Relaxed point defects in Y2Te3 (Ia-3)

Each is one defect in a periodic cell, named by the atoms that it adds and removes. Nearby atoms may have rearranged, and its site needn't be the most stable one. Unless it was free, the lattice is the bulk crystal's, which may come from another functional.

One Te vacancy (Te47Y32, charge +2), relaxed in r2SCAN+rVV10:
79
Lattice="0 0 -14.1773 0 14.1773 0 14.1773 0 0" pbc="T T T"
Y 10.649 0.778 -14.172
Y 10.626 7.849 -14.171
Y 7.07 3.537 -13.393
Y 14.172 10.634 -13.38
Te 9.399 5.431 -12.671
Te 2.359 8.76 -12.659
Te 11.838 12.544 -12.68
Te 1.31 4.906 -12.621
Te 8.562 9.431 -12.551
Te 5.519 11.645 -12.648
Te 4.765 1.61 -12.491
Te 12.72 2.348 -12.536
Te 5.384 5.621 -11.856
Te 8.745 1.476 -11.84
Te 12.533 8.536 -11.845
Te 1.648 12.736 -11.839
Y 6.493 13.84 -10.952
Y 3.292 3.709 -10.851
Y 13.43 0 -10.633
Y 10.649 3.523 -10.623
Y 7.815 7.106 -10.647
Y 0.757 7.174 -10.579
Y 10.658 10.601 -10.633
Y 3.493 10.672 -10.57
Te 1.732 1.537 -9.415
Te 12.519 5.609 -9.424
Te 5.425 8.611 -9.418
Te 8.801 12.693 -9.412
Te 8.408 4.628 -8.739
Te 1.477 9.456 -8.674
Te 12.723 11.833 -8.722
Te 4.863 12.766 -8.653
Te 2.383 5.448 -8.574
Te 9.398 8.694 -8.571
Te 11.886 1.64 -8.548
Y 7.1 10.657 -7.858
Y -0.001 3.571 -7.845
Y 10.602 6.277 -7.116
Y 3.56 7.885 -7.059
Y 10.686 13.403 -7.064
Y 3.293 0.63 -6.974
Y 14.096 10.566 -6.282
Y 7.277 3.697 -6.141
Te 9.492 1.664 -5.595
Te 4.813 5.45 -5.65
Te 11.783 8.686 -5.602
Te 2.305 12.441 -5.596
Te 12.695 4.763 -5.451
Te 8.576 11.854 -5.455
Te 1.394 2.321 -5.383
Te 5.628 9.456 -5.437
Te 5.486 1.464 -5.079
Te 1.638 8.547 -4.728
Te 12.551 12.693 -4.723
Te 8.836 5.689 -4.641
Y 7.863 0.017 -3.573
Y 3.594 3.504 -3.602
Y 10.682 3.528 -3.499
Y 6.32 7.107 -3.535
Y 13.396 7.081 -3.519
Y 3.566 10.594 -3.502
Y 10.643 10.636 -3.537
Y 0.793 14.136 -3.486
Te 1.662 5.56 -2.411
Te 5.441 12.755 -2.373
Te 12.549 1.425 -2.339
Te 8.746 8.566 -2.345
Te 5.607 4.733 -1.655
Te 8.554 2.343 -1.637
Te 12.701 9.425 -1.622
Te 1.495 11.808 -1.614
Te 2.407 1.654 -1.467
Te 4.788 8.732 -1.45
Te 9.444 12.568 -1.493
Te 11.853 5.428 -1.431
Y 14.167 3.509 -0.832
Y 7.142 10.653 -0.849
Y 3.517 6.35 -0.069
Y 3.531 13.422 -0.011

One Y vacancy (Te48Y31, charge -3), relaxed in r2SCAN+rVV10:
79
Lattice="0 0 -14.1773 0 14.1773 0 14.1773 0 0" pbc="T T T"
Y 10.641 7.87 -14.159
Y 10.705 0.76 -14.115
Y 3.546 6.296 -14.145
Y 3.506 13.37 -14.11
Y 7.112 3.548 -13.378
Y 14.158 10.732 -13.366
Te 4.759 1.644 -12.7
Te 9.432 5.454 -12.676
Te 2.332 8.715 -12.726
Te 11.854 12.523 -12.737
Te 12.634 2.463 -12.604
Te 8.558 9.417 -12.552
Te 5.674 11.847 -12.554
Te 1.496 4.731 -12.519
Te 12.561 8.556 -11.85
Te 8.725 1.474 -11.827
Te 5.436 5.584 -11.804
Te 1.637 12.761 -11.835
Y 3.497 10.705 -10.712
Y 10.693 10.697 -10.683
Y 3.497 3.467 -10.559
Y 10.695 3.479 -10.589
Y 0.797 7.089 -10.637
Y 7.854 7.087 -10.636
Y 6.319 14.175 -10.635
Te 5.438 8.594 -9.464
Te 1.637 1.412 -9.435
Te 12.563 5.621 -9.418
Te 8.727 12.705 -9.447
Te 1.495 9.444 -8.751
Te 5.674 2.329 -8.717
Te 8.561 4.759 -8.722
Te 12.637 11.718 -8.671
Te 9.433 8.723 -8.596
Te 4.76 12.531 -8.571
Te 11.854 1.657 -8.535
Te 2.334 5.46 -8.548
Y 14.159 3.447 -7.904
Y 7.114 10.629 -7.893
Y 3.505 0.807 -7.159
Y 10.704 13.417 -7.16
Y 10.641 6.308 -7.111
Y 3.545 7.879 -7.127
Y 7.095 3.544 -6.299
Y 14.121 10.648 -6.345
Te 9.406 1.638 -5.6
Te 4.735 5.454 -5.604
Te 11.81 8.707 -5.593
Te 2.333 12.548 -5.633
Te 12.707 4.751 -5.452
Te 5.624 9.428 -5.466
Te 8.578 11.856 -5.477
Te 1.476 2.353 -5.427
Te 8.719 5.625 -4.753
Te 1.636 8.56 -4.782
Te 5.431 1.482 -4.745
Te 12.532 12.7 -4.721
Y 10.623 3.543 -3.553
Y 3.534 10.638 -3.57
Y 7.85 0 -3.548
Y 3.534 3.539 -3.523
Y 6.303 7.09 -3.548
Y 13.402 7.09 -3.548
Y 10.623 10.633 -3.543
Y 0.78 14.175 -3.547
Te 12.534 1.479 -2.376
Te 1.636 5.62 -2.314
Te 8.722 8.547 -2.345
Te 5.431 12.695 -2.345
Te 1.478 11.821 -1.665
Te 8.578 2.321 -1.617
Te 5.625 4.753 -1.628
Te 12.706 9.43 -1.642
Te 2.332 1.628 -1.464
Te 11.812 5.474 -1.508
Te 4.736 8.723 -1.486
Te 9.41 12.536 -1.495
Y 14.123 3.529 -0.752
Y 7.096 10.634 -0.798

One Y vacancy (Te48Y31, charge -2, atomic moments summing to 0.6 μB), relaxed in r2SCAN+rVV10:
79
Lattice="0 0 -14.1773 0 14.1773 0 14.1773 0 0" pbc="T T T"
Y 10.637 7.868 -14.158
Y 10.695 0.769 -14.124
Y 3.542 6.299 -14.148
Y 3.5 13.365 -14.119
Y 7.097 3.54 -13.386
Y 0.002 10.706 -13.375
Te 11.859 12.532 -12.751
Te 4.743 1.64 -12.702
Te 9.427 5.449 -12.685
Te 2.335 8.718 -12.717
Te 5.66 11.846 -12.551
Te 12.691 2.342 -12.531
Te 1.475 4.741 -12.517
Te 8.566 9.424 -12.542
Te 1.617 12.755 -11.852
Te 8.722 1.472 -11.832
Te 5.428 5.57 -11.801
Te 12.552 8.566 -11.842
Y 3.488 10.717 -10.707
Y 10.697 10.709 -10.671
Y 6.307 0 -10.636
Y 3.476 3.463 -10.577
Y 10.699 3.483 -10.642
Y 0.784 7.097 -10.636
Y 7.844 7.088 -10.635
Te 5.424 8.597 -9.468
Te 1.582 1.428 -9.411
Te 12.554 5.602 -9.422
Te 8.72 12.707 -9.437
Te 1.477 9.45 -8.752
Te 5.637 2.341 -8.727
Te 8.585 4.735 -8.74
Te 12.69 11.839 -8.733
Te 2.35 5.471 -8.56
Te 9.433 8.732 -8.6
Te 4.749 12.542 -8.569
Te 11.886 1.609 -8.502
Y 0.04 3.512 -7.873
Y 7.096 10.626 -7.893
Y 3.493 0.808 -7.146
Y 10.633 6.322 -7.111
Y 3.541 7.888 -7.12
Y 10.68 13.356 -7.132
Y 14.13 10.669 -6.358
Y 7.085 3.557 -6.319
Te 9.447 1.647 -5.66
Te 4.732 5.455 -5.602
Te 11.822 8.722 -5.606
Te 2.329 12.552 -5.635
Te 12.701 4.756 -5.459
Te 5.621 9.425 -5.465
Te 8.569 11.83 -5.461
Te 1.476 2.358 -5.415
Te 5.453 1.482 -4.764
Te 8.723 5.618 -4.757
Te 1.626 8.574 -4.783
Te 12.531 12.702 -4.719
Y 10.633 3.543 -3.551
Y 3.539 10.642 -3.57
Y 7.868 14.171 -3.562
Y 3.546 3.535 -3.516
Y 6.305 7.091 -3.547
Y 13.403 7.091 -3.543
Y 10.632 10.629 -3.534
Y 0.782 14.173 -3.539
Te 12.535 1.478 -2.362
Te 1.628 5.602 -2.311
Te 8.726 8.548 -2.344
Te 5.445 12.701 -2.347
Te 1.475 11.816 -1.668
Te 8.579 2.321 -1.635
Te 5.625 4.759 -1.626
Te 12.707 9.419 -1.634
Te 2.33 1.627 -1.459
Te 11.823 5.455 -1.487
Te 4.734 8.727 -1.487
Te 9.424 12.536 -1.479
Y 7.093 10.63 -0.791
Y 14.13 3.513 -0.724

One interstitial Te atom (Te49Y32, charge -2), relaxed in r2SCAN+rVV10:
81
Lattice="0 0 -14.1773 0 14.1773 0 14.1773 0 0" pbc="T T T"
Y 3.572 6.328 -14.174
Y 10.584 0.79 -14.136
Y 3.318 13.456 -13.929
Y 7.153 3.619 -13.412
Y 0.045 10.58 -13.388
Te 1.323 1.319 -12.858
Te 5.031 1.582 -12.867
Te 11.904 12.577 -12.759
Te 9.415 5.524 -12.695
Te 2.413 8.731 -12.668
Te 12.349 2.687 -12.632
Te 1.313 5.028 -12.593
Te 8.606 9.484 -12.556
Te 5.582 11.825 -12.499
Te 8.734 1.51 -11.768
Te 5.353 5.486 -11.796
Te 12.534 8.561 -11.849
Te 1.548 12.344 -11.49
Y 3.195 3.19 -10.987
Y 13.461 0.248 -10.863
Y 7.787 7.116 -10.712
Y 6.333 0.002 -10.608
Y 0.769 7.15 -10.557
Y 3.644 10.535 -10.55
Y 10.708 10.695 -10.64
Y 10.54 3.627 -10.536
Te 12.517 5.671 -9.363
Te 8.747 12.691 -9.429
Te 5.46 8.449 -9.313
Te 1.589 1.309 -9.149
Te 5.489 2.382 -8.829
Te 12.757 11.928 -8.753
Te 8.452 4.863 -8.721
Te 2.384 5.348 -8.691
Te 1.488 9.412 -8.652
Te 11.83 1.678 -8.598
Te 9.462 8.722 -8.638
Te 4.819 12.51 -8.505
Y 7.125 10.586 -7.858
Y 0.007 3.568 -7.848
Y 10.591 6.319 -7.057
Y 3.469 7.782 -7.06
Y 10.669 13.408 -7.113
Y 3.625 0.765 -7.027
Y 7.121 3.464 -6.395
Y 14.149 10.656 -6.319
Te 4.87 5.456 -5.73
Te 9.489 1.622 -5.577
Te 11.836 8.712 -5.612
Te 2.336 12.528 -5.617
Te 5.544 9.457 -5.456
Te 8.571 11.83 -5.465
Te 1.515 2.409 -5.446
Te 12.694 4.748 -5.434
Te 5.529 1.483 -4.764
Te 8.725 5.537 -4.721
Te 1.627 8.601 -4.69
Te 12.521 12.702 -4.738
Y 0.795 0.04 -3.597
Y 3.631 3.641 -3.642
Y 6.324 7.12 -3.592
Y 10.627 10.623 -3.555
Y 10.699 3.536 -3.473
Y 13.413 7.063 -3.512
Y 3.542 10.703 -3.481
Y 7.862 14.143 -3.522
Te 1.682 5.579 -2.351
Te 12.582 1.416 -2.276
Te 8.716 8.566 -2.346
Te 5.429 12.751 -2.247
Te 2.694 1.544 -1.833
Te 5.675 4.815 -1.667
Te 12.705 9.439 -1.661
Te 8.565 2.328 -1.648
Te 1.423 11.899 -1.601
Te 4.756 8.741 -1.486
Te 9.445 12.516 -1.475
Te 11.934 5.421 -1.424
Y 7.069 10.664 -0.767
Y 0.253 3.314 -0.721
Y 10.66 7.857 -0.034

One interstitial Te atom (Te49Y32, charge -1, atomic moments summing to 0.6 μB), relaxed in r2SCAN+rVV10:
81
Lattice="0 0 -14.1773 0 14.1773 0 14.1773 0 0" pbc="T T T"
Y 3.589 6.32 -14.174
Y 10.575 0.794 -14.143
Y 3.422 13.424 -14.028
Y 7.172 3.633 -13.414
Y 0.013 10.582 -13.408
Te 5.052 1.583 -12.884
Te 1.378 1.118 -12.796
Te 11.897 12.575 -12.761
Te 9.446 5.52 -12.688
Te 2.383 8.724 -12.668
Te 12.391 2.649 -12.605
Te 1.376 4.905 -12.587
Te 8.604 9.474 -12.558
Te 5.595 11.809 -12.506
Te 8.742 1.516 -11.768
Te 5.365 5.487 -11.787
Te 12.538 8.561 -11.844
Te 1.566 12.411 -11.526
Y 3.279 3.167 -10.927
Y 13.38 0.213 -10.789
Y 7.804 7.108 -10.707
Y 0.773 7.111 -10.579
Y 10.694 10.684 -10.643
Y 6.345 14.168 -10.618
Y 10.545 3.628 -10.529
Y 3.666 10.531 -10.548
Te 12.519 5.674 -9.365
Te 8.752 12.696 -9.426
Te 5.468 8.458 -9.33
Te 1.566 1.319 -9.15
Te 5.515 2.358 -8.815
Te 12.749 11.937 -8.762
Te 8.456 4.855 -8.716
Te 2.399 5.351 -8.692
Te 1.474 9.42 -8.697
Te 11.815 1.701 -8.56
Te 9.459 8.725 -8.63
Te 4.81 12.514 -8.518
Y 7.127 10.596 -7.858
Y 0.008 3.586 -7.84
Y 10.591 6.324 -7.055
Y 3.471 7.8 -7.081
Y 10.664 13.416 -7.103
Y 3.616 0.768 -7.02
Y 7.11 3.483 -6.376
Y 14.155 10.654 -6.33
Te 4.852 5.474 -5.724
Te 9.465 1.63 -5.585
Te 11.837 8.723 -5.617
Te 2.332 12.537 -5.614
Te 5.544 9.464 -5.463
Te 8.567 11.837 -5.463
Te 1.514 2.41 -5.436
Te 12.692 4.751 -5.432
Te 5.503 1.498 -4.735
Te 8.721 5.554 -4.72
Te 1.623 8.593 -4.72
Te 12.536 12.705 -4.744
Y 0.794 0.043 -3.584
Y 3.625 3.671 -3.64
Y 6.322 7.135 -3.589
Y 10.628 10.634 -3.559
Y 10.68 3.537 -3.49
Y 13.409 7.07 -3.525
Y 3.533 10.685 -3.498
Y 7.863 14.154 -3.528
Te 12.563 1.416 -2.282
Te 1.662 5.602 -2.333
Te 8.725 8.567 -2.349
Te 5.429 12.744 -2.276
Te 2.604 1.639 -1.746
Te 8.558 2.337 -1.651
Te 5.678 4.817 -1.668
Te 12.705 9.441 -1.664
Te 1.43 11.904 -1.605
Te 4.748 8.747 -1.481
Te 9.441 12.524 -1.475
Te 11.921 5.42 -1.434
Y 0.153 3.375 -0.753
Y 7.078 10.656 -0.777
Y 10.658 7.864 -0.028

One interstitial Y atom (Te48Y33, charge +3), relaxed in r2SCAN+rVV10:
81
Lattice="0 0 -14.1773 0 14.1773 0 14.1773 0 0" pbc="T T T"
Y 3.573 6.313 -14.163
Y 7.105 3.577 -13.393
Y 0.003 10.409 -13.382
Te 11.936 12.56 -12.787
Te 4.777 1.643 -12.713
Te 9.464 5.438 -12.704
Te 2.392 8.733 -12.666
Te 12.788 2.24 -12.559
Te 8.559 9.417 -12.554
Te 1.464 4.774 -12.531
Te 5.671 11.809 -12.485
Te 1.617 12.785 -11.933
Te 8.738 1.506 -11.786
Te 5.45 5.612 -11.818
Te 12.487 8.506 -11.81
Y 6.317 0.013 -10.604
Y 3.548 3.545 -10.629
Y 10.639 3.582 -10.598
Y 0.784 7.101 -10.597
Y 7.875 7.076 -10.629
Y 3.58 10.637 -10.593
Y 10.594 10.595 -10.638
Y 13.383 14.172 -10.408
Te 8.74 12.702 -9.461
Te 1.645 1.46 -9.403
Te 12.555 5.617 -9.418
Te 5.454 8.567 -9.438
Te 5.615 2.358 -8.727
Te 8.57 4.738 -8.723
Te 1.475 9.462 -8.737
Te 12.666 11.782 -8.734
Te 2.36 5.446 -8.562
Te 9.44 8.721 -8.567
Te 4.761 12.554 -8.558
Te 11.809 1.69 -8.508
Y 0.015 3.569 -7.862
Y 7.1 10.628 -7.873
Y 3.58 0.783 -7.074
Y 10.631 6.301 -7.076
Y 3.548 7.872 -7.098
Y 10.6 13.393 -7.102
Y 7.079 3.547 -6.302
Y 14.164 10.603 -6.313
Te 2.369 12.484 -5.67
Te 9.419 1.622 -5.619
Te 4.74 5.452 -5.607
Te 11.819 8.727 -5.613
Te 5.609 9.436 -5.452
Te 1.51 2.389 -5.44
Te 12.706 4.713 -5.438
Te 8.564 11.817 -5.448
Te 1.624 8.556 -4.758
Te 12.534 12.714 -4.773
Te 5.441 1.473 -4.713
Te 8.725 5.607 -4.737
Y 0.797 -0.001 -3.766
Y 10.601 3.537 -3.583
Y 13.395 7.074 -3.578
Y 3.541 10.592 -3.578
Y 7.865 14.163 -3.571
Y 3.584 3.578 -3.537
Y 6.304 7.097 -3.546
Y 10.631 10.63 -3.546
Te 1.692 5.669 -2.367
Te 8.729 8.562 -2.359
Te 5.444 12.665 -2.39
Te 12.562 1.39 -2.243
Te 8.51 2.369 -1.691
Te 5.622 4.756 -1.622
Te 12.716 9.402 -1.644
Te 1.394 11.932 -1.617
Te 11.788 5.441 -1.509
Te 4.716 8.736 -1.473
Te 9.404 12.532 -1.461
Te 2.245 1.616 -1.39
Y 0 3.766 -0.793
Y 7.076 10.597 -0.783
Y 0.003 -0.001 -0.001
Y 10.412 0.794 0.001
Y 10.606 7.862 -0.014
Y 3.768 13.382 -0.001

One interstitial Y atom (Te48Y33, charge +2, atomic moments summing to 0.6 μB), relaxed in r2SCAN+rVV10:
81
Lattice="0 0 -14.1773 0 14.1773 0 14.1773 0 0" pbc="T T T"
Y 3.564 6.307 -14.166
Y 3.745 13.375 -14.164
Y 7.106 3.577 -13.39
Y 0.025 10.433 -13.383
Te 11.91 12.539 -12.8
Te 4.78 1.643 -12.703
Te 9.466 5.44 -12.694
Te 2.399 8.714 -12.658
Te 12.744 2.276 -12.586
Te 8.565 9.419 -12.552
Te 1.465 4.758 -12.532
Te 5.683 11.812 -12.488
Te 1.638 12.757 -11.92
Te 8.739 1.499 -11.794
Te 5.451 5.616 -11.821
Te 12.504 8.507 -11.814
Y 6.322 0.012 -10.6
Y 3.55 3.545 -10.626
Y 10.658 3.557 -10.601
Y 0.788 7.092 -10.599
Y 7.878 7.076 -10.629
Y 3.577 10.647 -10.608
Y 10.619 10.609 -10.645
Y 13.395 0.005 -10.528
Te 8.745 12.698 -9.458
Te 1.647 1.469 -9.42
Te 12.557 5.611 -9.414
Te 5.456 8.568 -9.44
Te 5.614 2.353 -8.72
Te 8.573 4.733 -8.726
Te 1.478 9.459 -8.742
Te 12.686 11.808 -8.749
Te 2.361 5.447 -8.556
Te 9.446 8.724 -8.574
Te 4.762 12.553 -8.554
Te 11.833 1.668 -8.517
Y 0.018 3.554 -7.854
Y 7.101 10.626 -7.874
Y 3.557 0.785 -7.073
Y 10.63 6.297 -7.077
Y 3.549 7.877 -7.098
Y 10.623 13.39 -7.102
Y 7.079 3.549 -6.301
Y 14.162 10.621 -6.322
Te 2.347 12.507 -5.657
Te 9.417 1.623 -5.623
Te 4.734 5.451 -5.602
Te 11.82 8.728 -5.619
Te 8.567 11.821 -5.455
Te 1.493 2.365 -5.426
Te 12.701 4.715 -5.433
Te 5.605 9.442 -5.449
Te 1.622 8.564 -4.762
Te 12.533 12.706 -4.757
Te 5.435 1.476 -4.718
Te 8.725 5.606 -4.735
Y 10.602 3.527 -3.569
Y 13.392 7.081 -3.577
Y 3.521 10.617 -3.574
Y 0.785 14.168 -3.647
Y 7.859 14.163 -3.576
Y 3.561 3.566 -3.531
Y 6.302 7.098 -3.548
Y 10.632 10.629 -3.548
Te 1.676 5.667 -2.364
Te 8.728 8.559 -2.355
Te 5.442 12.674 -2.381
Te 12.541 1.418 -2.255
Te 8.496 2.364 -1.688
Te 5.616 4.756 -1.624
Te 12.718 9.413 -1.643
Te 1.434 11.896 -1.589
Te 11.78 5.459 -1.519
Te 4.714 8.733 -1.482
Te 9.399 12.532 -1.473
Te 2.268 1.637 -1.376
Y 14.153 3.742 -0.793
Y 7.073 10.597 -0.785
Y 10.433 0.799 -0.012
Y 10.615 7.866 -0.011
Y 0.001 14.176 0

Te in place of one Y atom (Te49Y31, charge -1), relaxed in r2SCAN+rVV10:
80
Lattice="0 0 -14.1773 0 14.1773 0 14.1773 0 0" pbc="T T T"
Y 10.582 0.738 -14.174
Y 3.566 6.265 -14.157
Y 10.656 7.841 -14.165
Y 3.53 13.346 -14.12
Y 7.091 3.55 -13.374
Y 0.15 10.587 -13.418
Te 11.92 12.413 -12.96
Te 4.75 1.633 -12.711
Te 9.46 5.427 -12.655
Te 2.417 8.663 -12.678
Te 8.558 9.397 -12.572
Te 5.692 11.833 -12.55
Te 12.58 2.372 -12.529
Te 1.478 4.713 -12.514
Te 1.65 12.704 -11.859
Te 8.697 1.471 -11.829
Te 5.445 5.588 -11.806
Te 12.562 8.575 -11.849
Te 12.452 0.048 -10.664
Y 3.536 10.706 -10.687
Y 10.625 10.683 -10.719
Y 3.538 3.458 -10.575
Y 0.775 7.086 -10.637
Y 7.86 7.091 -10.639
Y 6.292 14.169 -10.632
Y 10.603 3.493 -10.529
Te 5.448 8.586 -9.457
Te 1.65 1.47 -9.392
Te 12.562 5.6 -9.415
Te 8.71 12.708 -9.442
Te 1.472 9.455 -8.757
Te 12.624 11.857 -8.766
Te 5.693 2.328 -8.713
Te 8.544 4.793 -8.691
Te 2.421 5.51 -8.595
Te 9.464 8.747 -8.616
Te 4.751 12.535 -8.553
Te 11.913 1.778 -8.303
Y 7.097 10.625 -7.894
Y 0.152 3.595 -7.841
Y 3.529 0.823 -7.136
Y 10.655 6.33 -7.096
Y 3.559 7.911 -7.111
Y 10.603 13.427 -7.097
Y 0.027 10.678 -6.357
Y 7.081 3.563 -6.28
Te 11.886 8.741 -5.652
Te 9.422 1.658 -5.582
Te 4.739 5.467 -5.6
Te 2.356 12.562 -5.624
Te 5.645 9.428 -5.459
Te 8.567 11.834 -5.462
Te 1.492 2.362 -5.392
Te 12.708 4.759 -5.435
Te 1.635 8.585 -4.771
Te 12.538 12.714 -4.773
Te 5.455 1.479 -4.743
Te 8.755 5.616 -4.732
Y 3.564 10.639 -3.572
Y 10.658 10.616 -3.573
Y 0.778 -0.001 -3.543
Y 3.576 3.536 -3.517
Y 10.659 3.548 -3.512
Y 6.33 7.091 -3.55
Y 13.422 7.088 -3.542
Y 7.858 14.171 -3.548
Te 8.756 8.544 -2.35
Te 12.542 1.46 -2.303
Te 1.652 5.6 -2.33
Te 5.452 12.692 -2.344
Te 1.489 11.82 -1.689
Te 8.558 2.334 -1.632
Te 5.656 4.758 -1.631
Te 12.71 9.414 -1.646
Te 2.365 1.612 -1.467
Te 4.735 8.71 -1.492
Te 9.42 12.507 -1.51
Te 11.891 5.428 -1.435
Y 0.051 3.509 -0.754
Y 7.079 10.606 -0.809

Te in place of one Y atom (Te49Y31, charge -3), relaxed in r2SCAN+rVV10:
80
Lattice="0 0 -14.1773 0 14.1773 0 14.1773 0 0" pbc="T T T"
Y 10.696 7.819 -14.153
Y 10.674 0.772 -14.123
Y 3.352 6.2 -14.04
Y 7.092 3.642 -13.378
Y 0.065 10.644 -13.346
Te 0.479 5.669 -12.864
Te 4.859 1.619 -12.832
Te 2.454 3.601 -12.664
Te 9.549 5.425 -12.663
Te 2.426 8.807 -12.57
Te 11.891 12.547 -12.647
Te 12.73 2.309 -12.467
Te 8.614 9.408 -12.537
Te 5.73 11.881 -12.505
Te 5.53 5.765 -11.95
Te 8.738 1.499 -11.819
Te 12.522 8.64 -11.776
Te 1.7 12.752 -11.84
Y 7.864 7.04 -10.67
Y 6.29 0.13 -10.569
Y 10.668 3.526 -10.575
Y 3.646 10.719 -10.611
Y 10.604 10.675 -10.597
Y 13.467 0.032 -10.521
Y 0.742 7.292 -10.364
Te 1.647 1.435 -9.366
Te 12.502 5.641 -9.354
Te 5.469 8.571 -9.413
Te 8.703 12.72 -9.392
Te 5.581 2.382 -8.744
Te 8.571 4.742 -8.711
Te 12.684 11.817 -8.67
Te 2.307 5.477 -8.596
Te 9.439 8.715 -8.553
Te 1.582 9.65 -8.633
Te 11.826 1.633 -8.493
Te 4.82 12.549 -8.5
Y 0.081 3.54 -7.894
Y 7.102 10.596 -7.828
Y 3.555 0.803 -7.149
Y 3.523 7.8 -7.127
Y 10.608 13.378 -7.066
Y 10.603 6.287 -7.035
Y 7.063 3.435 -6.361
Y -0.001 10.647 -6.237
Te 4.794 5.405 -5.652
Te 9.449 1.593 -5.558
Te 11.833 8.707 -5.573
Te 2.378 12.501 -5.598
Te 1.467 2.3 -5.449
Te 12.703 4.702 -5.446
Te 5.616 9.359 -5.432
Te 8.564 11.798 -5.393
Te 1.623 8.522 -4.752
Te 5.481 1.385 -4.746
Te 8.711 5.521 -4.714
Te 12.49 12.684 -4.701
Y 3.596 3.489 -3.607
Y 0.777 14.119 -3.582
Y 10.68 3.502 -3.503
Y 6.293 7.007 -3.508
Y 13.408 7.008 -3.526
Y 3.548 10.551 -3.524
Y 10.631 10.587 -3.476
Y 7.887 14.159 -3.483
Te 1.674 5.509 -2.454
Te 5.487 12.599 -2.361
Te 12.609 1.443 -2.262
Te 8.741 8.488 -2.309
Te 2.479 1.465 -1.659
Te 8.593 2.326 -1.6
Te 5.557 4.704 -1.632
Te 12.752 9.392 -1.606
Te 1.501 11.791 -1.623
Te 11.877 5.387 -1.475
Te 4.719 8.649 -1.433
Te 9.432 12.495 -1.398
Y 7.067 10.543 -0.75
Y 0.247 3.43 -0.672
Y 3.633 13.364 0

Te in place of one Y atom (Te49Y31, charge -5), relaxed in r2SCAN+rVV10:
80
Lattice="0 0 -14.1773 0 14.1773 0 14.1773 0 0" pbc="T T T"
Y 3.806 13.626 -14.163
Y 10.613 0.844 -14.112
Y 3.508 6.282 -14.058
Y 10.623 7.873 -14.097
Y 6.808 3.366 -13.318
Y 14.17 10.712 -13.343
Te 9.374 5.445 -12.692
Te 2.292 8.77 -12.674
Te 11.823 12.589 -12.605
Te 12.676 2.374 -12.462
Te 1.366 4.841 -12.488
Te 8.552 9.44 -12.502
Te 5.62 11.812 -12.486
Te 4.283 1.764 -12.119
Te 8.699 1.473 -11.757
Te 5.378 5.655 -11.82
Te 12.526 8.619 -11.773
Te 1.619 12.771 -11.83
Y 7.758 7.031 -10.675
Y 6.18 0.109 -10.61
Y 10.557 3.578 -10.607
Y 0.776 7.056 -10.573
Y 3.482 10.699 -10.64
Y 10.579 10.665 -10.583
Y 13.433 0.071 -10.517
Te 12.483 5.618 -9.407
Te 5.411 8.628 -9.435
Te 8.668 12.711 -9.378
Te 1.593 1.408 -9.265
Te 8.517 4.778 -8.676
Te 1.426 9.506 -8.715
Te 12.624 11.871 -8.656
Te 5.708 2.268 -8.579
Te 9.355 8.727 -8.554
Te 11.734 1.678 -8.502
Te 2.261 5.446 -8.503
Te 4.694 12.522 -8.519
Y 0.03 3.525 -7.869
Y 7.043 10.661 -7.791
Y 3.476 7.813 -7.179
Y 3.553 0.817 -7.074
Y 10.601 6.348 -7.082
Y 10.535 13.427 -7.037
Y 14.142 10.686 -6.284
Y 7.035 3.482 -6.241
Te 4.735 5.454 -5.589
Te 11.768 8.796 -5.579
Te 2.303 12.543 -5.56
Te 9.405 1.64 -5.466
Te 12.779 4.89 -5.47
Te 5.536 9.358 -5.463
Te 1.445 2.362 -5.378
Te 8.472 11.925 -5.36
Te 1.56 8.523 -4.834
Te 5.367 1.48 -4.652
Te 8.735 5.634 -4.728
Te 12.509 12.766 -4.702
Y 10.764 3.605 -3.589
Y 0.797 0.032 -3.454
Y 3.517 3.583 -3.49
Y 6.294 7.084 -3.517
Y 13.369 7.166 -3.501
Y 3.43 10.522 -3.525
Y 10.566 10.717 -3.515
Y 7.775 0.236 -3.191
Te 5.478 12.378 -2.612
Te 12.574 1.514 -2.271
Te 1.621 5.687 -2.342
Te 8.723 8.58 -2.299
Te 5.592 4.799 -1.629
Te 12.665 9.52 -1.594
Te 8.926 2.786 -1.487
Te 11.867 5.544 -1.457
Te 1.553 11.913 -1.538
Te 2.279 1.737 -1.4
Te 4.704 8.692 -1.429
Te 9.436 12.558 -1.376
Te 6.223 0.936 -0.751
Y 7.028 10.634 -0.752
Y 0.018 3.668 -0.682
